Computed properties of Na4ReN2S (P4/mmm)

The formula and the starting structure were drawn at random, so another structure may well be more stable.

VASP relaxed the cell in r2SCAN, with PBE PAW potentials (N, Na_pv, S, Re), a 520 eV cutoff, Gaussian smearing of 0.1 eV. A copy was also relaxed with PBEsol (GPAW) and the machine-learned potential MACE-MPA-0.

Computing times, on virtual CPUs of a shared Intel Xeon server
Method | k-points | One run
r2SCAN (VASP) | 9×9×4 | not given
r2SCAN (GPAW) | 9×9×4 | 4.5 min on 6 CPUs
PBEsol (GPAW) | 9×9×4 | 3.5 min on 2 CPUs
SCAN (VASP) | 9×9×4 | not given
MACE-MPA-0 | n/a | under 1 s on 1 CPU
One run is the wall time to compute the 8-atom cell from scratch, at fixed geometry with those k-points, plus any analysis of its bands, orbitals and charges, which differs between methods.

A machine-learned potential finds that this structure, once disturbed, distorts and gains at least 64 meV per atom. The formation energy's elemental references include the S8 molecule. The density of states is a broadened average over interpolated bands, and can be 20% or more from the value at the Fermi level itself.

Method | Formation energy (eV/atom) | Volume per atom (Å³) | Density of states at E_F (states/eV per atom)
r2SCAN | −0.524 | 16.66 | 0.18
PBEsol | −0.409 | 16.63 | 0.18
MACE-MPA-0 | −0.394 | 17.75 | n/a

It has no band gap in r2SCAN, and the states at the Fermi level are mainly Re d and N p.

At 0 K, MACE-MPA-0 finds it unstable against strain.

The crystal is tetragonal (P4/mmm). Its primitive cell in JSON:
{"lattice_angstrom": [[3.9025, 0.0, 0.0], [0.0, 3.9025, 0.0], [0.0, 0.0, 8.749]], "species": ["N", "N", "Na", "Na", "Na", "Na", "S", "Re"], "fractional": [[0.0, 0.5, 0.5], [0.5, 0.0, 0.5], [0.5, 0.5, 0.1405], [0.0, 0.0, 0.3273], [0.0, 0.0, 0.6727], [0.5, 0.5, 0.8595], [0.0, 0.0, 0.0], [0.5, 0.5, 0.5]]}